Relaxed crystal structures

NiPdO2 (R-3m), relaxed in r2SCAN:
{"group": "R-3m", "cell": {"a": 2.88, "c": 17.808}, "sites": [["Ni", "3a", 0, 0, 0], ["Pd", "3b", 0, 0, 0.5], ["O", "6c", 0, 0, 0.3891]]}

NiPtO2 (R-3m), relaxed in r2SCAN+U:
{"group": "R-3m", "cell": {"a": 2.886, "c": 18.018}, "sites": [["Ni", "3a", 0, 0, 0], ["Pt", "3b", 0, 0, 0.5], ["O", "6c", 0, 0, 0.3918]]}
